Relaxed structures: R-3 CaSnO3(10-14) on Cmcm Sr2Ta2O7(010)

1 cell of CaSnO3(10-14) on 2 of Sr2Ta2O7(010), with [1-210] along [001]; the film is strained by +3.4% and −2.8% in the plane and −0.1% along its normal. The learned potential PET-MAD placed the film on the substrate, for up to three pairs of terminations. DFT then relaxed up to 6 Å on each side of the interface, with the rest of the substrate held and the rest of the film rigid, and the same atoms of each slab alone.

The interface (14 Ca, 98 O, 14 Sn, 16 Sr and 16 Ta atoms), relaxed in r2SCAN+rVV10:
158
Lattice="0 5.6893 0 -7.9098 0 0 0 0 60.48" pbc="T T F"
O -5.931 2.858 7.028
O -1.976 2.858 7.028
O -5.932 5.657 7.041
O -1.977 5.657 7.041
Sr -3.955 4.257 7.534
Sr 0 4.257 7.534
Ta -5.931 1.418 8.147
Ta -1.976 1.418 8.147
O -3.955 1.422 8.51
O 0 1.422 8.51
O -5.933 0.03 9.877
O -1.978 0.03 9.877
O -5.935 2.824 9.869
O -1.98 2.824 9.869
Sr -7.904 1.424 11.114
Sr -3.95 1.424 11.114
Ta -5.928 4.268 11.101
Ta -1.973 4.268 11.101
O -3.955 4.267 11.31
O 0 4.267 11.31
O -5.932 0 12.591
O -1.977 0 12.591
O -5.932 2.845 12.591
O -1.977 2.845 12.591
O -3.955 1.422 13.873
O 0 1.422 13.873
Sr -3.955 4.267 14.046
Sr 0 4.267 14.046
Ta -5.932 1.422 14.088
Ta -1.977 1.422 14.088
O -5.932 2.893 15.296
O -1.977 2.893 15.296
O -5.932 5.641 15.296
O -1.977 5.641 15.296
O -3.955 4.267 16.656
O 0 4.267 16.656
Ta -5.932 4.267 16.942
Ta -1.977 4.267 16.942
O -5.932 2.907 18.213
O -1.977 2.907 18.213
O -5.932 5.627 18.213
O -1.977 5.627 18.213
Sr -3.955 1.422 18.38
Sr 0 1.422 18.38
Sr -5.932 4.267 20.396
Sr -1.977 4.267 20.396
O -3.955 0.062 20.562
O 0 0.062 20.562
O -3.955 2.783 20.562
O 0 2.783 20.562
Ta -3.955 1.422 21.833
Ta 0 1.422 21.833
O -5.932 1.422 22.119
O -1.977 1.422 22.119
O -3.955 0.048 23.479
O 0 0.048 23.479
O -3.955 2.796 23.479
O 0 2.796 23.479
Sr -5.932 1.422 24.729
Sr -1.977 1.422 24.729
Ta -3.955 4.267 24.687
Ta 0 4.267 24.687
O -5.932 4.267 24.902
O -1.977 4.267 24.902
O -3.955 0 26.184
O 0 0 26.184
O -3.955 2.845 26.184
O 0 2.845 26.184
O -1.977 1.336 27.503
O -5.932 1.484 27.459
Sr -1.948 4.272 27.642
Ta -7.902 1.407 27.686
Ta -3.955 1.427 27.67
Sr -5.937 4.251 27.659
O -3.893 2.984 28.772
O -7.781 0.004 28.948
O -0.067 2.895 28.873
O -4.086 0.082 29.006
O -1.96 4.438 30.214
O -5.938 4.023 30.264
Ta -7.909 4.157 30.632
Ta -3.94 4.158 30.558
Sr -5.911 1.373 31.161
Sr -1.976 1.109 31.37
O -3.768 2.65 31.502
O -0.165 2.735 31.75
O -7.811 5.555 31.824
O -4.035 5.441 31.891
O -5.43 1.589 33.399
O -2.226 0.8 33.765
O -5.901 4.716 34.02
Sn -4.13 0.128 34.121
Ca -7.747 0.226 34.234
Ca -1.749 2.832 34.706
Sn -5.483 2.955 34.867
O -3.613 3.99 34.977
O -7.436 2.301 35.169
O -4.446 1.336 35.802
O -0.676 4.699 36.106
O -5.777 3.656 36.842
O -1.633 2.011 36.906
Sn -7.692 3.007 37.123
Ca -3.588 3.03 37.372
Ca -5.304 0.137 37.546
Sn -1.188 0.16 37.743
O -7.274 1.172 38.012
O -3.078 5.152 38.08
O -0.256 4.173 38.722
O -4.336 1.812 39.109
O -1.503 0.841 39.755
O -5.233 4.822 39.831
Sn -3.397 0.146 40.075
Ca -7.199 0.171 40.284
Ca -1.008 2.973 40.523
Sn -4.81 2.996 40.732
O -2.975 4.008 40.978
O -6.705 2.303 41.051
O -3.872 1.328 41.697
O -0.043 4.657 42.084
O -5.12 3.685 42.73
O -0.94 1.977 42.806
Sn -7.014 2.99 43.05
Ca -2.906 3.015 43.259
Ca -4.625 0.128 43.498
Sn -0.517 0.151 43.707
O -6.592 1.163 43.953
O -2.412 5.148 44.026
O -7.489 4.173 44.672
O -3.66 1.812 45.059
O -0.827 0.841 45.705
O -4.557 4.822 45.781
Sn -2.721 0.146 46.025
Ca -6.523 0.171 46.234
Ca -0.332 2.973 46.473
Sn -4.134 2.996 46.682
O -2.299 4.008 46.928
O -6.029 2.303 47.001
O -3.196 1.328 47.647
O -7.277 4.657 48.034
O -4.444 3.679 48.666
O -0.248 1.964 48.782
Sn -6.332 2.986 49.007
Ca -2.218 3.012 49.196
Ca -3.922 0.106 49.406
Sn -7.743 0.131 49.681
O -5.905 1.147 49.906
O -1.717 5.129 49.979
O -6.83 4.155 50.633
O -3.018 1.745 50.872
O -0.11 0.773 51.743
O -3.914 4.77 51.663
Sn -2.084 0.105 51.986
Ca -5.684 0.355 52.115
Ca -7.62 2.933 52.381
Sn -3.484 2.901 52.506
O -1.687 3.957 52.796
O -5.418 2.488 52.872
O -2.686 1.296 53.476

The strained slab of R-3 CaSnO3(10-14) alone (14 Ca, 42 O and 14 Sn atoms), relaxed in r2SCAN+rVV10:
70
Lattice="0 5.6893 0 -7.9098 0 0 0 0 33.6" pbc="T T F"
O -4.854 1.859 6.715
O -2.128 0.666 7.32
O -5.845 4.892 7.391
Sn -4.059 0.259 7.684
Ca -7.829 0.22 7.789
Ca -1.859 2.801 8.064
Sn -5.45 3.056 8.2
O -7.426 2.384 8.433
O -3.624 4.08 8.519
O -4.517 1.408 9.312
O -0.706 4.696 9.548
O -5.824 3.716 10.201
O -1.632 2.014 10.274
Sn -7.706 3.03 10.494
Ca -3.613 3.054 10.779
Ca -5.32 0.145 10.992
Sn -1.202 0.174 11.174
O -7.29 1.198 11.392
O -3.088 5.172 11.513
O -0.26 4.19 12.143
O -4.34 1.83 12.53
O -1.508 0.858 13.176
O -5.237 4.84 13.251
Sn -3.401 0.163 13.496
Ca -7.203 0.188 13.705
Ca -1.013 2.991 13.944
Sn -4.814 3.013 14.153
O -2.979 4.026 14.398
O -6.709 2.321 14.472
O -3.877 1.346 15.118
O -0.048 4.675 15.505
O -0.944 1.995 16.227
O -5.124 3.703 16.151
Sn -7.018 3.008 16.471
Ca -2.91 3.033 16.68
Ca -4.63 0.146 16.919
Sn -0.521 0.169 17.128
O -6.596 1.181 17.373
O -2.416 5.165 17.447
O -7.494 4.19 18.093
O -3.664 1.83 18.48
O -0.832 0.858 19.126
O -4.561 4.84 19.201
Sn -2.725 0.163 19.446
Ca -6.527 0.188 19.655
Ca -0.337 2.991 19.894
Sn -4.138 3.013 20.103
O -2.303 4.026 20.348
O -6.033 2.321 20.422
O -3.201 1.346 21.068
O -7.281 4.675 21.455
O -4.449 3.696 22.087
O -0.253 1.981 22.203
Sn -6.337 3.004 22.428
Ca -2.223 3.029 22.617
Ca -3.927 0.124 22.827
Sn -7.748 0.148 23.102
O -5.91 1.164 23.327
O -1.721 5.147 23.4
O -6.834 4.173 24.054
O -3.022 1.763 24.293
O -3.918 4.788 25.084
O -0.115 0.791 25.163
Sn -2.089 0.123 25.407
Ca -5.688 0.373 25.536
Ca -7.625 2.95 25.802
Sn -3.489 2.918 25.926
O -1.692 3.975 26.217
O -5.423 2.505 26.292
O -2.691 1.314 26.896
